Relaxed structures: Fm-3m Ag(111) on I4/mmm Ba2PbO4(110)

12 cells of Ag(111) on 2 of Ba2PbO4(110), with [3-2-1] along [1-1-1]; the film is strained by −2.2% and −4.7% in the plane and +2.9% along its normal. The learned potential PET-MAD placed the film on the substrate, for up to three pairs of terminations. DFT then relaxed up to 6 Å on each side of the interface, with the rest of the substrate held and the rest of the film rigid, and the same atoms of each slab alone.

The interface (Ag60Ba24O48Pb12), relaxed in r2SCAN+rVV10:
144
Lattice="3.0479 6.6224 0 -9.1436 6.6224 0 0 0 43.2" pbc="T T F"
O -8.112 6.624 7.059
O -2.016 6.624 7.059
O -2.844 2.075 8.143
O -5.891 4.543 8.135
O 0.204 4.543 8.135
Pb -6.274 6.62 8.083
Pb -0.179 6.62 8.083
O -5.891 8.698 8.143
Ba -0.055 1.981 8.25
Ba -3.102 4.64 8.251
Ba -3.103 8.604 8.25
Ba -6.15 11.262 8.251
O -4.463 6.62 9.533
O 1.633 6.62 9.533
O -7.416 6.62 9.899
O -1.321 6.62 9.899
O -0.03 2.16 11.172
O -3.08 4.461 11.173
Ba -6.046 4.72 11.245
Ba 0.05 4.72 11.245
Pb -9.135 6.621 11.19
Pb -3.039 6.621 11.19
Ba -6.049 8.524 11.245
Ba 0.046 8.524 11.245
O -3.078 8.782 11.172
O -6.128 11.083 11.173
O -7.62 6.622 12.757
O -4.572 6.622 12.757
O -1.524 6.622 12.757
O 1.524 6.622 12.757
Ba 0 1.917 14.281
O -6.096 4.462 14.281
O 0 4.462 14.281
Ba -3.048 4.705 14.281
Pb -6.096 6.622 14.281
Pb 0 6.622 14.281
Ba -3.048 8.54 14.281
O -6.096 8.783 14.281
O 0 8.783 14.281
Ba -6.096 11.327 14.281
O -7.62 6.622 15.805
O -4.572 6.622 15.805
O -1.524 6.622 15.805
O 1.524 6.622 15.805
Pb 0 0 17.329
O 0 2.161 17.329
O -3.048 4.462 17.329
Ba -6.096 4.705 17.329
Ba 0 4.705 17.329
Pb -3.048 6.622 17.329
Ba -6.096 8.54 17.329
Ba 0 8.54 17.329
O -3.048 8.783 17.329
O -6.096 11.084 17.329
O -7.62 6.622 18.852
O -4.572 6.622 18.852
O -1.524 6.622 18.852
O 1.524 6.622 18.852
Ba -3.04 8.49 20.327
Ba -0.001 1.899 20.386
O -6.042 4.444 20.355
O -0.028 4.482 20.36
Ba -3.033 4.738 20.364
Pb -6.096 6.62 20.377
Pb 0.008 6.617 20.397
O -6.106 8.797 20.372
O 0.033 8.765 20.359
Ba -6.102 11.378 20.362
O -7.625 6.526 21.901
O -4.52 6.741 21.879
O 1.58 6.486 21.951
O -1.536 6.709 21.952
O 0.01 2.283 23.001
O -3.113 4.44 23.08
Ba -6.159 4.617 23.149
Ba -6.189 8.537 23.175
Ba -0.016 8.612 23.158
Ba -0.062 4.718 23.255
Pb -0.039 0.118 23.645
Pb -3.161 6.545 23.592
O -3.092 8.75 23.639
O -5.91 10.996 23.666
O -5.303 6.462 24.777
O 0.769 6.83 24.848
Ag -5.562 10.584 25.903
Ag -3.232 8.931 26.006
Ag -1.003 7.208 26.321
Ag -1.47 1.737 26.418
Ag -3.482 6.124 26.45
Ag -8.32 6.692 26.433
Ag 1.066 2.807 26.464
Ag -3.777 3.367 26.483
Ag -1.246 4.45 26.526
Ag -6.06 5.031 26.515
Ag 1.332 5.513 26.544
Ag -5.784 7.835 26.481
Ag -4.789 9.2 28.642
Ag -2.523 7.531 28.745
Ag 0.019 8.593 28.835
Ag -2.283 10.262 28.83
Ag -7.074 10.802 28.825
Ag -4.569 11.92 28.821
Ag -0.488 3.073 28.858
Ag -2.794 4.761 28.881
Ag -0.243 5.855 28.871
Ag -5.053 6.419 28.878
Ag 2.31 6.943 28.851
Ag -7.327 8.041 28.858
Ag 0.226 1.667 31.246
Ag -2.059 3.322 31.246
Ag 0.48 4.426 31.246
Ag -4.345 4.978 31.246
Ag -1.805 6.082 31.246
Ag -6.631 6.634 31.246
Ag 0.734 7.186 31.246
Ag -4.091 7.737 31.246
Ag -1.552 8.841 31.246
Ag -6.377 9.393 31.246
Ag -3.837 10.497 31.246
Ag -6.123 12.152 31.246
Ag -1.37 1.874 33.657
Ag 1.17 2.978 33.657
Ag -3.656 3.53 33.657
Ag -1.116 4.634 33.657
Ag -5.942 5.186 33.657
Ag 1.424 5.737 33.657
Ag -3.402 6.289 33.657
Ag -8.228 6.841 33.657
Ag -0.862 7.393 33.657
Ag -5.688 7.945 33.657
Ag -3.148 9.049 33.657
Ag -5.434 10.704 33.657
Ag -0.429 3.174 36.099
Ag -2.715 4.83 36.099
Ag -0.175 5.934 36.099
Ag -5.001 6.486 36.099
Ag 2.364 7.037 36.099
Ag -2.461 7.589 36.099
Ag -7.287 8.141 36.099
Ag 0.079 8.693 36.099
Ag -4.747 9.245 36.099
Ag -2.207 10.349 36.099
Ag -7.033 10.9 36.099
Ag -4.493 12.004 36.099

The strained slab of Fm-3m Ag(111) alone (Ag60), relaxed in r2SCAN+rVV10:
60
Lattice="3.0479 6.6224 0 -9.1436 6.6224 0 0 0 23.04" pbc="T T F"
Ag -1.449 1.747 6.668
Ag 1.092 2.85 6.671
Ag -3.735 3.403 6.667
Ag -1.196 4.507 6.669
Ag -6.022 5.058 6.667
Ag 1.343 5.61 6.669
Ag -3.481 6.161 6.671
Ag -8.308 6.714 6.67
Ag -0.942 7.267 6.669
Ag -5.766 7.816 6.671
Ag -3.228 8.921 6.67
Ag -5.513 10.577 6.666
Ag -0.503 3.055 9.108
Ag -2.79 4.709 9.11
Ag -0.25 5.813 9.109
Ag -5.076 6.364 9.109
Ag 2.289 6.917 9.11
Ag -2.533 7.469 9.109
Ag -7.361 8.021 9.111
Ag 0.006 8.574 9.108
Ag -4.821 9.123 9.109
Ag -2.283 10.228 9.108
Ag -7.106 10.78 9.108
Ag -4.568 11.884 9.109
Ag 0.19 1.61 11.521
Ag -2.096 3.265 11.521
Ag 0.444 4.369 11.521
Ag -4.382 4.921 11.521
Ag -1.842 6.024 11.521
Ag -6.668 6.576 11.521
Ag 0.698 7.128 11.521
Ag -4.128 7.68 11.521
Ag -1.588 8.784 11.521
Ag -6.414 9.336 11.521
Ag -3.874 10.44 11.521
Ag -6.16 12.095 11.521
Ag -1.407 1.817 13.932
Ag 1.133 2.921 13.932
Ag -3.693 3.473 13.932
Ag -1.153 4.577 13.932
Ag -5.979 5.128 13.932
Ag 1.387 5.68 13.932
Ag -3.439 6.232 13.932
Ag -8.264 6.784 13.932
Ag -0.899 7.336 13.932
Ag -5.725 7.888 13.932
Ag -3.185 8.991 13.932
Ag -5.471 10.647 13.932
Ag -0.466 3.117 16.374
Ag -2.752 4.773 16.374
Ag -0.212 5.877 16.374
Ag -5.038 6.428 16.374
Ag 2.328 6.98 16.374
Ag -2.498 7.532 16.374
Ag -7.324 8.084 16.374
Ag 0.042 8.636 16.374
Ag -4.784 9.188 16.374
Ag -2.244 10.291 16.374
Ag -7.07 10.843 16.374
Ag -4.53 11.947 16.374
